Relaxed surfaces of Ba4Pd2Ge (I-42d)

Miller indices refer to the conventional cell with roughly a = 9.9 Å, c = 9.9 Å. A slab's termination, or an adsorbate's site, needn't be the most stable one. Unless it was free, the lattice is the bulk crystal's, which may come from another functional.

A (100) slab (24 Ba, 6 Ge and 12 Pd atoms), relaxed in r2SCAN:
42
Lattice="9.9088 0 0 0 9.9218 0 0 0 30.6827" pbc="T T F"
Ba 4.947 5.243 8.079
Ba 2.479 0.809 8.616
Pd 3.76 7.86 9.368
Pd 3.026 3.668 9.609
Ba 0.703 6.722 9.697
Ba 6.859 8.279 9.973
Ge 7.463 5.127 10.23
Ge 9.746 0.034 10.255
Ba 6.612 2.092 10.964
Ba 0.348 3.159 11.142
Pd 3.607 2.343 11.854
Ba 4.182 5.508 12.061
Ba 3.016 9.252 12.245
Pd 1.104 6.222 12.831
Pd 6.161 8.785 12.941
Ba 9.254 9.404 13.447
Ba 7.868 5.69 13.5
Pd 8.537 2.57 14.029
Ba 5.431 1.798 14.705
Ba 1.798 3.15 14.763
Ge 2.341 0 15.341
Ge 4.824 4.961 15.341
Ba 1.798 6.772 15.919
Ba 5.431 8.124 15.977
Pd 8.537 7.352 16.654
Ba 9.254 0.518 17.236
Ba 7.868 4.232 17.183
Pd 6.161 1.136 17.742
Pd 1.104 3.7 17.852
Ba 3.016 0.669 18.438
Ba 4.182 4.414 18.622
Pd 3.607 7.579 18.828
Ba 0.348 6.763 19.541
Ba 6.612 7.829 19.718
Ge 9.746 9.888 20.428
Ge 7.463 4.794 20.453
Ba 6.859 1.643 20.709
Ba 0.703 3.199 20.985
Pd 3.026 6.254 21.073
Pd 3.76 2.062 21.314
Ba 2.479 9.113 22.067
Ba 4.947 4.678 22.604

A (100) slab (24 Ba, 6 Ge and 12 Pd atoms), relaxed in r2SCAN with the first 17 atoms held:
42
Lattice="9.9088 0 0 0 9.9218 0 0 0 30.1056" pbc="T T F"
Pd 8.67 2.48 12.284
Ba 5.539 1.817 12.861
Ba 1.893 3.144 12.861
Ge 2.477 0 13.482
Ge 4.954 4.961 13.482
Ba 1.893 6.778 14.104
Ba 5.539 8.105 14.104
Pd 8.67 7.441 14.681
Ba 9.324 0.621 15.299
Ba 8.016 4.34 15.299
Pd 6.193 1.198 15.963
Pd 1.239 3.762 15.963
Ba 3.062 0.621 16.626
Ba 4.37 4.34 16.626
Pd 3.716 7.441 17.245
Ba 0.584 6.778 17.822
Ba 6.847 8.105 17.822
Ba 0.574 6.822 8.001
Ba 6.858 8.06 8.001
Ge 7.789 5.077 8.559
Ge 9.552 9.806 8.559
Ba 6.78 2.061 9.114
Ba 0.652 2.9 9.114
Pd 3.716 2.48 10.157
Ba 4.451 5.505 10.357
Ba 2.98 9.377 10.357
Pd 1.38 6.185 10.916
Pd 6.051 8.698 10.916
Ba 8.136 5.594 11.686
Ba 9.204 9.288 11.686
Ge 7.412 4.997 18.492
Ge 0.02 9.886 18.492
Ba 6.805 1.897 19.189
Pd 3.716 2.48 19.231
Ba 0.627 3.064 19.189
Ba 4.35 5.548 20.24
Ba 3.082 9.334 20.24
Pd 1.309 6.739 20.826
Pd 6.123 8.144 20.826
Ba 8.424 5.471 21.528
Ba 8.916 9.411 21.528
Pd 8.67 2.48 21.676

A (001) slab (24 Ba, 6 Ge and 12 Pd atoms), relaxed in r2SCAN with the first 18 atoms held:
42
Lattice="9.9218 0 0 0 9.9218 0 0 0 30.0089" pbc="T T F"
Pd 7.441 1.198 12.2
Pd 2.48 8.723 12.2
Ba 4.34 1.817 12.854
Ba 5.582 8.105 12.854
Ge 4.961 4.961 13.439
Ba 8.105 4.34 14.023
Ba 1.817 5.582 14.023
Pd 1.198 2.48 14.677
Pd 8.723 7.441 14.677
Ba 8.105 0.621 15.332
Ba 1.817 9.3 15.332
Ge 4.961 0 15.916
Ba 4.34 3.144 16.5
Ba 5.582 6.778 16.5
Pd 7.441 3.762 17.154
Pd 2.48 6.159 17.154
Ba 0.621 3.144 17.809
Ba 9.3 6.778 17.809
Ba 1.208 2.903 7.939
Ba 8.724 7.019 7.939
Ge 0.002 0.002 8.663
Ba 6.834 0.586 9.199
Ba 3.09 9.334 9.198
Pd 3.901 2.414 9.651
Pd 6.026 7.509 9.657
Ba 6.693 4.344 10.448
Ge 0.003 4.966 10.364
Ba 3.234 5.578 10.449
Ba 0.555 1.887 11.56
Ba 9.368 8.044 11.56
Ge 9.786 9.887 18.636
Ba 3.076 9.242 18.922
Ba 6.617 0.454 19.052
Pd 6.227 7.244 19.581
Pd 4.038 2.584 19.659
Pd 9.317 1.968 20.215
Ba 6.882 4.285 20.2
Ba 3.083 5.678 20.367
Ge 0.089 4.459 20.859
Ba 9.482 7.854 21.462
Ba 1.859 1.757 21.814
Pd 2.493 8.47 21.803

A (211) slab (24 Ba, 6 Ge and 12 Pd atoms), relaxed in r2SCAN with the first 18 atoms held:
42
Lattice="8.5888 0 0 -0.015 14.0223 0 0 0 27.5421" pbc="T T F"
Ba 4.611 2.642 11.526
Ba 0.358 9.624 11.543
Ba 6.077 7.044 11.95
Ba 1.794 5.211 11.994
Ba 3.259 13.148 12.474
Ba 7.554 13.178 12.526
Ge 1.436 1.761 13.011
Pd 5.697 10.555 13.028
Ba 7.513 3.57 14.026
Pd 4.32 5.238 14.007
Ge 0 7.02 14.024
Ba 3.174 8.747 14.002
Pd 1.403 11.403 14.496
Pd 5.757 0.886 14.564
Ba 3.231 2.616 15.592
Ba 7.469 9.657 15.575
Ba 0.361 0.036 15.999
Ba 4.652 12.225 16.044
Ba 7.861 11.73 8.086
Ba 3.401 0.634 8.187
Ba 4.93 5.983 8.546
Ba 0.635 6.431 8.549
Ge 6.981 8.666 8.933
Pd 2.664 3.702 9.116
Ge 5.839 13.786 9.821
Ba 0.023 1.886 9.899
Ba 4.456 10.495 9.943
Pd 1.493 12.613 9.928
Pd 7.208 4.615 10.436
Pd 2.932 7.682 10.442
Ba 6.124 6.158 16.87
Ba 1.846 6.351 16.952
Pd 8.435 3.249 17.068
Ge 4.127 8.904 17.055
Pd 7.256 12.252 17.837
Ge 2.903 13.968 18.09
Ba 5.873 1.413 18.247
Pd 4.06 4.131 18.21
Ba 1.62 10.815 18.228
Pd 8.261 8.264 18.323
Ba 1.736 2.59 19.356
Ba 6 9.933 19.379

A (101) slab (16 Ba, 4 Ge and 8 Pd atoms), relaxed in r2SCAN with the first 11 atoms held:
28
Lattice="8.5888 0 0 2.8579 8.0993 0 0 0 29.0013" pbc="T T F"
Ge 4.309 3.049 12.282
Ba 10.386 5.123 12.256
Ba 6.147 0.498 13.134
Ba 1.853 0.55 13.164
Pd 8.63 3.068 14.064
Ba 6.103 5.08 14.09
Pd 2.854 6.629 14.911
Ba 3.234 3.049 15.732
Pd 7.149 8.097 15.758
Ba 7.54 1.484 16.688
Ba 8.92 5.551 16.658
Pd 5.481 2.326 8.258
Ba 9.05 7.394 8.825
Pd 10.103 4.443 9.241
Ba 2.837 1.662 9.533
Ba 4.517 5.329 9.606
Ba 7.482 3.043 10.381
Ge 2.91 8.061 10.7
Pd 7.115 6.578 11.382
Ba 4.597 7.058 17.441
Ge 5.779 4.015 17.85
Pd 1.508 2.584 18.671
Ba 4.596 0.924 19.07
Ge 10.07 7.051 19.266
Ba 3.448 4.638 20.195
Ba 7.834 4.873 20.292
Pd 5.584 6.952 20.563
Ba 0.505 0.775 20.981
